Relaxed crystal structures

BeAl2SiP4 (I-4), relaxed in HSE06:
{"group": "I-4", "cell": {"a": 5.299, "c": 10.522}, "sites": [["Al", "2a", 0, 0, 0], ["Al", "2c", 0, 0.5, 0.25], ["Be", "2b", 0, 0, 0.5], ["Si", "2d", 0, 0.5, 0.75], ["P", "8g", 0.2738, 0.2552, 0.1213]]}

SrBePF (P4/nmm), relaxed in HSE06:
{"group": "P4/nmm", "origin": 2, "cell": {"a": 3.829, "c": 8.912}, "sites": [["Sr", "2c", 0.25, 0.25, 0.1692], ["Be", "2b", 0.75, 0.25, 0.5], ["P", "2c", 0.25, 0.25, 0.6368], ["F", "2a", 0.75, 0.25, 0]]}

CaBePF (P4/nmm), relaxed in HSE06:
{"group": "P4/nmm", "origin": 2, "cell": {"a": 3.71, "c": 8.497}, "sites": [["Ca", "2c", 0.25, 0.25, 0.1608], ["Be", "2b", 0.75, 0.25, 0.5], ["P", "2c", 0.25, 0.25, 0.648], ["F", "2a", 0.75, 0.25, 0]]}

CaBePH (P4/nmm), relaxed in HSE06:
{"group": "P4/nmm", "origin": 2, "cell": {"a": 3.678, "c": 8.299}, "sites": [["Ca", "2c", 0.25, 0.25, 0.1586], ["Be", "2b", 0.75, 0.25, 0.5], ["P", "2c", 0.25, 0.25, 0.6527], ["H", "2a", 0.75, 0.25, 0]]}

CaBePH (P3m1), relaxed in HSE06:
{"group": "P3m1", "cell": {"a": 3.763, "c": 4.401}, "sites": [["Ca", "1a", 0, 0, 0], ["Be", "1b", "1/3", "2/3", 0.4391], ["P", "1c", "2/3", "1/3", 0.5397], ["H", "1b", "1/3", "2/3", 0.1043]]}

SrBePH (P3m1), relaxed in HSE06:
{"group": "P3m1", "cell": {"a": 3.887, "c": 4.633}, "sites": [["Sr", "1a", 0, 0, 0], ["Be", "1b", "1/3", "2/3", 0.4443], ["P", "1c", "2/3", "1/3", 0.5339], ["H", "1b", "1/3", "2/3", 0.1285]]}

Ca3Be4P4F2 (I4/mmm), relaxed in r2SCAN:
{"group": "I4/mmm", "cell": {"a": 3.661, "c": 29.168}, "sites": [["Ca", "2a", 0, 0, 0], ["Ca", "4e", 0, 0, 0.2972], ["Be", "8g", 0, 0.5, 0.1036], ["P", "4e", 0, 0, 0.4402], ["P", "4e", 0, 0, 0.1472], ["F", "4d", 0, 0.5, 0.25]]}

CaBePF (R-3m), relaxed in r2SCAN:
{"group": "R-3m", "cell": {"a": 3.751, "c": 29.719}, "sites": [["Ca", "6c", 0, 0, 0.3882], ["Be", "6c", 0, 0, 0.1936], ["P", "6c", 0, 0, 0.1186], ["F", "6c", 0, 0, 0.307]]}

BeGa4P4Se (Pmn21), relaxed in r2SCAN:
{"group": "Pmn2_1", "cell": {"a": 3.825, "b": 19.078, "c": 5.399}, "sites": [["Be", "2a", 0, 0.0491, 0.005], ["Ga", "2a", 0, 0.2451, 0.014], ["Ga", "2a", 0, 0.4489, 0.016], ["Ga", "2a", 0, 0.6518, 0.0161], ["Ga", "2a", 0, 0.8515, 0.0274], ["P", "2a", 0, 0.1415, 0.7766], ["P", "2a", 0, 0.3474, 0.7681], ["P", "2a", 0, 0.5505, 0.7677], ["P", "2a", 0, 0.7532, 0.7671], ["Se", "2a", 0, 0.9555, 0.746]]}

BeAl4P4Se (Pmn21), relaxed in r2SCAN:
{"group": "Pmn2_1", "cell": {"a": 3.842, "b": 19.163, "c": 5.417}, "sites": [["Be", "2a", 0, 0.0495, 0.005], ["Al", "2a", 0, 0.2447, 0.0149], ["Al", "2a", 0, 0.4489, 0.0168], ["Al", "2a", 0, 0.6523, 0.0169], ["Al", "2a", 0, 0.8533, 0.0256], ["P", "2a", 0, 0.1413, 0.7761], ["P", "2a", 0, 0.3471, 0.7693], ["P", "2a", 0, 0.5507, 0.769], ["P", "2a", 0, 0.754, 0.7687], ["Se", "2a", 0, 0.9555, 0.7486]]}

BeGa2P2Se (Pmn21), relaxed in HSE06:
{"group": "Pmn2_1", "cell": {"a": 3.813, "b": 11.38, "c": 5.356}, "sites": [["Be", "2a", 0, 0.0818, 0.005], ["Ga", "2a", 0, 0.4117, 0.0126], ["Ga", "2a", 0, 0.7507, 0.0262], ["P", "2a", 0, 0.2368, 0.7775], ["P", "2a", 0, 0.5842, 0.7679], ["Se", "2a", 0, 0.9257, 0.7451]]}

BeGaPSe (Pmn21), relaxed in HSE06:
{"group": "Pmn2_1", "cell": {"a": 3.773, "b": 15.025, "c": 5.31}, "sites": [["Be", "2a", 0, 0.0587, 0.0032], ["Be", "2a", 0, 0.8191, 0], ["Ga", "2a", 0, 0.3094, 0.0215], ["Ga", "2a", 0, 0.5676, 0.0074], ["P", "2a", 0, 0.4362, 0.7653], ["P", "2a", 0, 0.7008, 0.7753], ["Se", "2a", 0, 0.1763, 0.7425], ["Se", "2a", 0, 0.9397, 0.7469]]}

Be2Ga5P5Se2 (Imm2), relaxed in HSE06:
{"group": "Imm2", "cell": {"a": 3.821, "b": 26.594, "c": 5.378}, "sites": [["Be", "4d", 0, 0.2851, 0.005], ["Ga", "2a", 0, 0, 0.0156], ["Ga", "4d", 0, 0.1439, 0.0268], ["Ga", "4d", 0, 0.4262, 0.0132], ["P", "2b", 0, 0.5, 0.769], ["P", "4d", 0, 0.0729, 0.7674], ["P", "4d", 0, 0.3513, 0.7775], ["Se", "4d", 0, 0.2184, 0.7449]]}

Be2Ga5P5Se2 (Pmn21), relaxed in HSE06:
{"group": "Pmn2_1", "cell": {"a": 3.817, "b": 26.626, "c": 5.378}, "sites": [["Be", "2a", 0, 0.033, 0.003], ["Be", "2a", 0, 0.8982, 0.0002], ["Ga", "2a", 0, 0.1735, 0.0241], ["Ga", "2a", 0, 0.3174, 0.0128], ["Ga", "2a", 0, 0.4636, 0.0128], ["Ga", "2a", 0, 0.61, 0.0127], ["Ga", "2a", 0, 0.757, 0.0104], ["P", "2a", 0, 0.2444, 0.7648], ["P", "2a", 0, 0.3904, 0.7656], ["P", "2a", 0, 0.5367, 0.7657], ["P", "2a", 0, 0.6832, 0.766], ["P", "2a", 0, 0.8317, 0.7747], ["Se", "2a", 0, 0.0991, 0.7424], ["Se", "2a", 0, 0.9661, 0.7464]]}

Be2Ga5P5Se2 (R3m), relaxed in HSE06:
{"group": "R3m", "cell": {"a": 3.823, "c": 65.111}, "sites": [["Be", "3a", 0, 0, 0], ["Be", "3a", 0, 0, 0.1423], ["Ga", "3a", 0, 0, 0.2843], ["Ga", "3a", 0, 0, 0.4266], ["Ga", "3a", 0, 0, 0.5691], ["Ga", "3a", 0, 0, 0.7114], ["Ga", "3a", 0, 0, 0.8537], ["P", "3a", 0, 0, 0.0326], ["P", "3a", 0, 0, 0.1749], ["P", "3a", 0, 0, 0.6058], ["P", "3a", 0, 0, 0.7482], ["P", "3a", 0, 0, 0.8904], ["Se", "3a", 0, 0, 0.3221], ["Se", "3a", 0, 0, 0.4644]]}
